Relaxed structures from a DFT study of Sb on Ge's site at the perfect screw dislocation in Ge (Fd-3m)

They can include metastable forms and reference structures, such as a clean host or a free molecule. Learned potentials proposed many of the starting structures, and made any amorphous part.

The defect in the dipole's cell (Ge575Sb, charge -1), relaxed in r2SCAN:
576
Lattice="21.2816 -19.7002 2.0054 20.7081 19.7002 -2.014 0 0 16.0607" pbc="T T T"
Ge 30.168 10.261 -0.987
Ge 27.835 9.483 -0.758
Ge 13.866 6.901 -0.661
Ge 13.871 9.358 -0.729
Ge 16.189 10.197 -0.589
Ge 23.174 10.286 -0.56
Ge 16.189 12.656 -0.564
Ge 25.487 13.593 -0.601
Ge 18.553 6.134 -0.489
Ge 25.519 6.195 -0.549
Ge 20.866 6.981 -0.473
Ge 20.857 9.44 -0.521
Ge 23.167 12.747 -0.514
Ge 18.502 13.502 -0.478
Ge 18.584 3.677 -0.339
Ge 18.48 15.961 -0.346
Ge 20.784 16.82 -0.319
Ge 20.721 19.275 -0.066
Ge 14.189 -0.476 0.047
Ge 16.447 0.378 -0.034
Ge 40.818 0.399 -0.011
Ge 5.837 0.476 0.091
Ge 30.089 0.557 0.304
Ge 25.754 -3.664 0.404
Ge 14.115 -2.939 0.37
Ge 5.714 2.923 0.376
Ge 36.218 3.676 0.351
Ge 28.073 -2.818 0.549
Ge 8.047 3.67 0.628
Ge 11.835 -3.876 0.665
Sb 33.788 2.672 0.67
Ge 8.046 6.148 0.731
Ge 11.825 -6.295 0.75
Ge 30.458 -6.976 0.867
Ge 31.34 6.993 0.921
Ge 10.359 9.417 1.007
Ge 31.35 9.448 0.975
Ge 9.469 -6.981 1.093
Ge 10.36 6.95 1.09
Ge 32.774 -6.176 1.217
Ge 28.988 6.284 1.242
Ge 12.695 10.19 1.231
Ge 32.778 -3.697 1.314
Ge 28.952 3.863 1.34
Ge 26.674 10.293 1.299
Ge 7.064 -2.77 1.44
Ge 12.753 2.797 1.405
Ge 15.051 6.104 1.396
Ge 17.363 9.395 1.436
Ge 24.348 9.472 1.431
Ge 26.674 12.761 1.354
Ge 15.017 13.468 1.431
Ge 35.122 -2.985 1.548
Ge 22.04 6.165 1.543
Ge 17.371 6.937 1.491
Ge 24.354 7.012 1.468
Ge 19.679 10.24 1.485
Ge 19.671 12.698 1.524
Ge 21.984 13.545 1.517
Ge 4.751 -3.639 1.564
Ge 26.683 2.921 1.614
Ge 15.071 3.643 1.551
Ge 10.753 -0.569 1.673
Ge 19.758 2.853 1.704
Ge 22.061 3.705 1.687
Ge 21.952 16.002 1.658
Ge 34.995 -0.55 1.829
Ge 26.636 0.458 1.916
Ge 17.541 -0.455 2.035
Ge 24.379 -0.399 1.996
Ge 2.294 0.438 1.983
Ge 12.97 0.368 1.962
Ge 19.842 0.4 1.982
Ge 37.298 0.366 1.957
Ge 6.971 -0.339 2.121
Ge 20.051 -16.846 2.263
Ge 22.352 -15.985 2.288
Ge 22.24 -3.698 2.3
Ge 17.596 -2.911 2.274
Ge 24.545 -2.845 2.343
Ge 37.282 2.82 2.349
Ge 22.322 -13.527 2.43
Ge 19.959 -6.995 2.437
Ge 22.273 -6.154 2.446
Ge 15.289 -3.755 2.379
Ge 4.546 3.742 2.389
Ge 17.671 -12.749 2.477
Ge 24.636 -12.685 2.51
Ge 17.657 -10.291 2.53
Ge 24.634 -10.224 2.542
Ge 19.973 -9.453 2.48
Ge 15.302 -6.212 2.523
Ge 15.347 -13.571 2.57
Ge 26.956 -6.922 2.617
Ge 10.624 -2.894 2.61
Ge 12.981 -9.495 2.741
Ge 26.951 -9.38 2.683
Ge 12.988 -7.044 2.745
Ge 29.311 -3.649 2.683
Ge 29.293 -6.124 2.811
Ge 9.202 3.006 2.762
Ge 32.396 3.785 2.849
Ge 32.513 6.213 2.894
Ge 9.103 0.596 3.047
Ge 30.095 0.616 2.953
Ge 30.167 10.281 3.039
Ge 33.98 -7.057 3.224
Ge 8.299 -6.124 3.172
Ge 11.549 6.112 3.169
Ge 8.315 -3.651 3.287
Ge 31.624 -2.886 3.341
Ge 30.104 3.027 3.306
Ge 11.553 3.641 3.314
Ge 27.834 7.029 3.31
Ge 13.865 9.395 3.293
Ge 27.839 9.489 3.291
Ge 13.872 6.929 3.361
Ge 16.192 10.204 3.427
Ge 25.484 13.579 3.401
Ge 18.547 6.124 3.523
Ge 25.515 6.201 3.477
Ge 20.862 6.973 3.538
Ge 20.855 9.432 3.491
Ge 23.171 10.276 3.453
Ge 16.185 12.661 3.451
Ge 23.167 12.736 3.497
Ge 18.497 13.513 3.537
Ge 36.289 -3.777 3.564
Ge 3.547 -2.838 3.631
Ge 16.263 2.815 3.618
Ge 25.522 3.743 3.616
Ge 38.592 -2.916 3.679
Ge 23.224 2.891 3.722
Ge 18.574 3.665 3.672
Ge 18.475 15.974 3.671
Ge 20.78 16.823 3.701
Ge 38.536 -0.455 3.914
Ge 27.967 -0.337 3.873
Ge 33.962 0.392 3.931
Ge 3.382 -0.393 3.981
Ge 21.006 -0.423 4.022
Ge 16.31 0.37 3.988
Ge 23.288 0.437 3.993
Ge 40.839 0.4 3.976
Ge 20.696 19.277 3.976
Ge 13.991 -0.491 4.097
Ge 5.639 0.46 4.071
Ge 23.525 -16.808 4.27
Ge 18.883 -16.031 4.312
Ge 18.766 -3.73 4.3
Ge 21.071 -2.878 4.276
Ge 31.761 -0.563 4.289
Ge 21.151 -12.72 4.449
Ge 18.792 -6.187 4.438
Ge 25.746 -3.641 4.417
Ge 14.114 -2.939 4.384
Ge 5.715 2.922 4.391
Ge 36.049 3.647 4.402
Ge 18.836 -13.569 4.463
Ge 25.808 -13.502 4.521
Ge 21.143 -10.258 4.491
Ge 23.462 -9.416 4.534
Ge 16.478 -7.025 4.519
Ge 23.454 -6.954 4.481
Ge 28.062 -2.775 4.537
Ge 14.162 -12.777 4.645
Ge 16.481 -9.482 4.553
Ge 25.774 -6.108 4.577
Ge 11.781 -3.687 4.641
Ge 33.728 2.803 4.607
Ge 28.129 -12.687 4.694
Ge 14.165 -10.322 4.698
Ge 28.13 -10.23 4.707
Ge 7.993 3.858 4.683
Ge 11.78 -6.165 4.753
Ge 8.002 6.278 4.761
Ge 30.465 -6.985 4.887
Ge 30.458 -9.446 4.961
Ge 31.328 7.015 4.956
Ge 10.364 9.427 5.022
Ge 31.339 9.465 5.006
Ge 9.463 -6.958 5.124
Ge 10.356 6.966 5.098
Ge 32.82 -6.293 5.216
Ge 32.834 -3.871 5.287
Ge 29.022 6.168 5.276
Ge 12.693 10.209 5.274
Ge 26.653 10.321 5.315
Ge 7.076 -2.814 5.424
Ge 28.974 3.689 5.417
Ge 15.05 6.086 5.409
Ge 17.366 9.387 5.447
Ge 24.34 9.473 5.45
Ge 26.657 12.776 5.376
Ge 15.016 13.48 5.447
Ge 12.764 2.757 5.451
Ge 17.371 6.927 5.506
Ge 24.343 7.013 5.487
Ge 19.682 10.238 5.497
Ge 19.676 12.699 5.533
Ge 21.992 13.547 5.528
Ge 4.758 -3.66 5.566
Ge 35.113 -2.933 5.559
Ge 26.663 2.924 5.647
Ge 15.08 3.62 5.57
Ge 22.03 6.169 5.559
Ge 9.072 0.549 5.688
Ge 19.749 2.855 5.718
Ge 22.051 3.711 5.702
Ge 21.966 16.007 5.667
Ge 35.181 -0.465 5.856
Ge 26.825 0.475 5.903
Ge 17.536 -0.457 6.001
Ge 6.856 -0.389 5.986
Ge 24.51 -0.392 6.008
Ge 19.819 0.401 5.971
Ge 37.442 0.375 5.982
Ge 12.854 0.323 6.127
Ge 2.289 0.435 6.051
Ge 20.06 -16.846 6.28
Ge 22.361 -15.994 6.303
Ge 22.248 -3.69 6.32
Ge 17.588 -2.911 6.28
Ge 37.271 2.821 6.333
Ge 22.329 -13.534 6.444
Ge 15.285 -3.758 6.398
Ge 24.559 -2.838 6.37
Ge 4.546 3.74 6.401
Ge 17.658 -12.753 6.495
Ge 24.643 -12.69 6.526
Ge 17.652 -10.293 6.545
Ge 19.969 -9.452 6.499
Ge 19.961 -6.993 6.456
Ge 15.301 -6.214 6.531
Ge 22.277 -6.149 6.464
Ge 15.341 -13.594 6.606
Ge 24.634 -10.232 6.557
Ge 26.951 -6.951 6.625
Ge 9.204 2.872 6.628
Ge 12.974 -9.49 6.728
Ge 26.959 -9.417 6.691
Ge 12.98 -7.031 6.71
Ge 29.272 -3.659 6.67
Ge 32.483 3.654 6.728
Ge 29.274 -6.131 6.818
Ge 10.627 -3.024 6.774
Ge 31.726 -0.605 6.931
Ge 32.514 6.125 6.869
Ge 10.726 -0.614 7.061
Ge 30.158 10.282 7.062
Ge 8.277 -6.118 7.201
Ge 31.626 -3.018 7.211
Ge 11.529 6.106 7.175
Ge 33.975 -7.034 7.287
Ge 8.278 -3.653 7.339
Ge 11.513 3.633 7.297
Ge 27.822 7.042 7.28
Ge 13.872 9.358 7.299
Ge 27.828 9.493 7.279
Ge 30.18 2.893 7.414
Ge 13.867 6.9 7.368
Ge 16.191 10.194 7.433
Ge 25.486 13.594 7.431
Ge 18.554 6.132 7.542
Ge 25.512 6.199 7.487
Ge 20.856 9.44 7.51
Ge 23.172 10.286 7.471
Ge 16.193 12.651 7.453
Ge 23.167 12.747 7.517
Ge 18.504 13.503 7.548
Ge 36.281 -3.761 7.563
Ge 3.57 -2.842 7.637
Ge 16.28 2.823 7.646
Ge 25.507 3.742 7.647
Ge 20.866 6.981 7.559
Ge 38.585 -2.913 7.703
Ge 23.21 2.89 7.735
Ge 18.584 3.676 7.693
Ge 18.483 15.962 7.677
Ge 20.788 16.818 7.707
Ge 33.865 0.335 7.823
Ge 38.532 -0.459 7.98
Ge 3.525 -0.393 8.002
Ge 20.98 -0.424 8.012
Ge 27.852 -0.385 8.033
Ge 16.448 0.378 7.997
Ge 23.279 0.433 7.962
Ge 40.815 0.402 8.018
Ge 20.726 19.273 7.957
Ge 14.19 -0.475 8.079
Ge 5.841 0.472 8.12
Ge 23.523 -16.807 8.297
Ge 18.87 -16.022 8.315
Ge 18.756 -3.727 8.311
Ge 21.062 -2.878 8.288
Ge 30.069 0.556 8.317
Ge 25.751 -3.665 8.435
Ge 14.116 -2.937 8.4
Ge 5.72 2.92 8.404
Ge 36.065 3.62 8.408
Ge 18.841 -13.565 8.472
Ge 25.811 -13.502 8.545
Ge 21.154 -12.72 8.459
Ge 21.143 -10.262 8.504
Ge 23.46 -9.42 8.548
Ge 16.466 -7.029 8.535
Ge 23.452 -6.961 8.497
Ge 18.781 -6.186 8.452
Ge 16.472 -9.488 8.569
Ge 25.771 -6.126 8.59
Ge 28.068 -2.816 8.581
Ge 33.747 2.756 8.563
Ge 14.141 -12.772 8.654
Ge 14.144 -10.304 8.712
Ge 11.838 -3.874 8.697
Ge 8.051 3.669 8.657
Ge 28.124 -12.666 8.76
Ge 28.126 -10.213 8.752
Ge 11.825 -6.292 8.783
Ge 8.047 6.148 8.761
Ge 30.461 -6.973 8.896
Ge 31.346 6.977 8.948
Ge 30.462 -9.44 8.977
Ge 10.359 9.416 9.036
Ge 31.353 9.438 9.006
Ge 9.466 -6.966 9.138
Ge 10.36 6.949 9.119
Ge 32.777 -6.173 9.245
Ge 32.78 -3.695 9.341
Ge 28.991 6.283 9.269
Ge 12.696 10.187 9.259
Ge 26.669 10.297 9.335
Ge 12.752 2.797 9.435
Ge 28.98 3.863 9.365
Ge 15.05 6.104 9.426
Ge 26.672 12.765 9.389
Ge 15.021 13.455 9.446
Ge 7.065 -2.77 9.473
Ge 17.37 6.937 9.52
Ge 24.351 7.015 9.503
Ge 17.363 9.395 9.463
Ge 24.345 9.474 9.465
Ge 19.678 10.24 9.515
Ge 21.982 13.545 9.547
Ge 4.752 -3.638 9.597
Ge 35.116 -2.954 9.578
Ge 26.701 2.923 9.643
Ge 15.069 3.643 9.581
Ge 22.038 6.166 9.577
Ge 19.67 12.699 9.553
Ge 10.753 -0.568 9.704
Ge 19.753 2.854 9.74
Ge 22.055 3.706 9.725
Ge 21.952 16.002 9.687
Ge 34.992 -0.508 9.849
Ge 24.376 -0.399 10.029
Ge 2.297 0.438 10.009
Ge 12.97 0.37 9.993
Ge 19.841 0.4 10.015
Ge 37.306 0.367 9.992
Ge 26.634 0.458 9.95
Ge 17.541 -0.456 10.067
Ge 6.971 -0.34 10.155
Ge 20.042 -16.843 10.289
Ge 22.347 -15.985 10.317
Ge 22.236 -3.7 10.331
Ge 17.595 -2.912 10.305
Ge 15.288 -3.756 10.41
Ge 24.541 -2.846 10.373
Ge 37.263 2.819 10.357
Ge 4.549 3.741 10.415
Ge 22.321 -13.527 10.46
Ge 17.654 -12.766 10.505
Ge 24.636 -12.686 10.54
Ge 19.965 -9.461 10.511
Ge 19.955 -7.002 10.467
Ge 22.269 -6.157 10.477
Ge 15.333 -13.611 10.601
Ge 17.647 -10.305 10.558
Ge 24.634 -10.226 10.572
Ge 26.955 -6.925 10.647
Ge 15.3 -6.213 10.554
Ge 10.623 -2.894 10.64
Ge 26.95 -9.383 10.713
Ge 29.308 -3.656 10.714
Ge 32.551 3.631 10.722
Ge 12.981 -9.497 10.773
Ge 12.988 -7.046 10.776
Ge 29.292 -6.129 10.84
Ge 9.202 3.006 10.793
Ge 32.541 6.103 10.872
Ge 30.097 0.598 10.961
Ge 9.102 0.597 11.078
Ge 30.173 10.269 11.07
Ge 8.294 -6.114 11.21
Ge 11.549 6.112 11.199
Ge 33.981 -7.061 11.251
Ge 8.314 -3.645 11.325
Ge 30.197 3.006 11.284
Ge 11.552 3.642 11.345
Ge 27.842 7.023 11.341
Ge 13.863 9.394 11.323
Ge 27.841 9.484 11.32
Ge 31.622 -2.903 11.369
Ge 13.872 6.93 11.391
Ge 25.48 13.582 11.434
Ge 25.521 6.201 11.507
Ge 20.851 9.434 11.523
Ge 16.191 10.203 11.453
Ge 23.167 10.279 11.485
Ge 16.185 12.657 11.475
Ge 23.163 12.739 11.529
Ge 36.3 -3.797 11.568
Ge 16.259 2.816 11.65
Ge 25.536 3.743 11.644
Ge 18.544 6.127 11.555
Ge 20.859 6.975 11.57
Ge 18.497 13.51 11.567
Ge 38.596 -2.923 11.706
Ge 3.545 -2.837 11.661
Ge 18.568 3.668 11.704
Ge 18.475 15.97 11.7
Ge 20.779 16.823 11.729
Ge 23.233 2.891 11.751
Ge 38.552 -0.461 11.936
Ge 27.971 -0.344 11.9
Ge 3.381 -0.393 12.011
Ge 33.982 0.343 11.981
Ge 16.308 0.37 12.019
Ge 23.29 0.437 12.027
Ge 40.85 0.396 12.001
Ge 20.699 19.275 12.006
Ge 13.989 -0.491 12.128
Ge 21.006 -0.423 12.054
Ge 5.637 0.462 12.101
Ge 23.529 -16.809 12.294
Ge 18.868 -16.032 12.333
Ge 18.764 -3.733 12.33
Ge 21.07 -2.879 12.307
Ge 31.76 -0.582 12.304
Ge 25.743 -3.645 12.446
Ge 14.113 -2.94 12.414
Ge 5.713 2.923 12.421
Ge 36.073 3.639 12.428
Ge 18.833 -13.571 12.489
Ge 21.149 -12.722 12.478
Ge 21.141 -10.261 12.521
Ge 16.475 -7.031 12.549
Ge 23.453 -6.957 12.511
Ge 18.79 -6.19 12.469
Ge 25.808 -13.503 12.55
Ge 16.479 -9.49 12.583
Ge 23.46 -9.419 12.564
Ge 25.772 -6.112 12.608
Ge 28.058 -2.782 12.565
Ge 33.774 2.754 12.618
Ge 14.16 -12.79 12.661
Ge 28.129 -12.689 12.723
Ge 14.163 -10.334 12.728
Ge 28.129 -10.232 12.737
Ge 11.78 -3.687 12.671
Ge 7.992 3.859 12.713
Ge 11.779 -6.166 12.783
Ge 8.001 6.278 12.792
Ge 30.463 -6.991 12.917
Ge 30.457 -9.451 12.991
Ge 31.361 6.948 12.955
Ge 31.355 9.416 13.015
Ge 10.355 6.965 13.129
Ge 10.363 9.425 13.053
Ge 9.464 -6.964 13.153
Ge 32.819 -6.306 13.245
Ge 32.833 -3.888 13.316
Ge 29.04 6.15 13.298
Ge 12.692 10.206 13.306
Ge 26.656 10.318 13.344
Ge 29.036 3.669 13.417
Ge 15.048 6.088 13.44
Ge 26.656 12.774 13.404
Ge 7.069 -2.805 13.454
Ge 12.761 2.758 13.482
Ge 17.368 6.931 13.538
Ge 24.345 7.013 13.516
Ge 17.362 9.392 13.48
Ge 24.341 9.472 13.478
Ge 19.68 10.238 13.529
Ge 15.021 13.461 13.479
Ge 4.754 -3.657 13.598
Ge 35.134 -3.005 13.571
Ge 15.076 3.621 13.601
Ge 22.031 6.17 13.588
Ge 19.673 12.699 13.565
Ge 21.989 13.549 13.56
Ge 9.069 0.55 13.72
Ge 19.749 2.856 13.746
Ge 26.705 2.92 13.659
Ge 22.053 3.711 13.728
Ge 21.961 16.009 13.7
Ge 35.238 -0.565 13.841
Ge 26.839 0.472 13.933
Ge 17.535 -0.458 14.031
Ge 6.852 -0.384 14.02
Ge 24.519 -0.391 14.038
Ge 19.818 0.401 14.001
Ge 37.464 0.357 14.008
Ge 2.29 0.435 14.081
Ge 12.852 0.323 14.156
Ge 20.067 -16.851 14.292
Ge 22.365 -15.995 14.323
Ge 22.249 -3.69 14.35
Ge 17.587 -2.912 14.311
Ge 37.322 2.812 14.33
Ge 15.283 -3.761 14.428
Ge 24.561 -2.839 14.399
Ge 4.544 3.74 14.43
Ge 22.328 -13.535 14.472
Ge 17.658 -12.757 14.524
Ge 19.97 -9.454 14.529
Ge 19.962 -6.995 14.487
Ge 22.277 -6.15 14.494
Ge 15.339 -13.599 14.627
Ge 24.642 -12.693 14.555
Ge 17.652 -10.296 14.576
Ge 24.632 -10.235 14.586
Ge 15.3 -6.219 14.56
Ge 26.956 -9.423 14.72
Ge 12.978 -7.036 14.738
Ge 26.947 -6.959 14.655
Ge 29.264 -3.676 14.695
Ge 9.201 2.873 14.66
Ge 32.472 3.643 14.717
Ge 12.977 -9.496 14.755
Ge 29.268 -6.144 14.849
Ge 10.624 -3.023 14.803
Ge 31.705 -0.639 14.94
Ge 32.527 6.117 14.916
Ge 10.724 -0.614 15.091
Ge 8.276 -6.119 15.227
Ge 31.615 -3.044 15.239
Ge 11.528 6.106 15.207
Ge 33.975 -7.038 15.32
Ge 11.51 3.633 15.329
Ge 27.832 7.031 15.301
Ge 8.273 -3.652 15.364
Ge 30.181 2.893 15.467
Ge 36.29 -3.789 15.596
Ge 38.587 -2.922 15.736
Ge 3.565 -2.84 15.668
Ge 16.279 2.823 15.675
Ge 25.525 3.737 15.659
Ge 33.908 0.136 15.777
Ge 23.221 2.89 15.754
Ge 38.538 -0.467 16.016
Ge 3.521 -0.391 16.035
Ge 20.982 -0.424 16.04
Ge 23.283 0.433 15.989
Ge 27.868 -0.385 16.065
Ge 23.52 -16.807 16.324
Ge 18.905 -16.023 16.336
Ge 18.758 -3.726 16.341
Ge 21.064 -2.877 16.317
Ge 18.844 -13.565 16.5
Ge 21.156 -12.719 16.489
Ge 21.146 -10.261 16.534
Ge 23.453 -6.961 16.527
Ge 18.783 -6.185 16.482
Ge 25.809 -13.502 16.575
Ge 16.476 -9.487 16.6
Ge 23.462 -9.42 16.578
Ge 16.468 -7.028 16.565
Ge 25.772 -6.126 16.62
Ge 14.146 -12.769 16.676
Ge 14.147 -10.301 16.742
Ge 28.122 -12.667 16.791
Ge 28.125 -10.214 16.783
Ge 30.461 -9.442 17.009
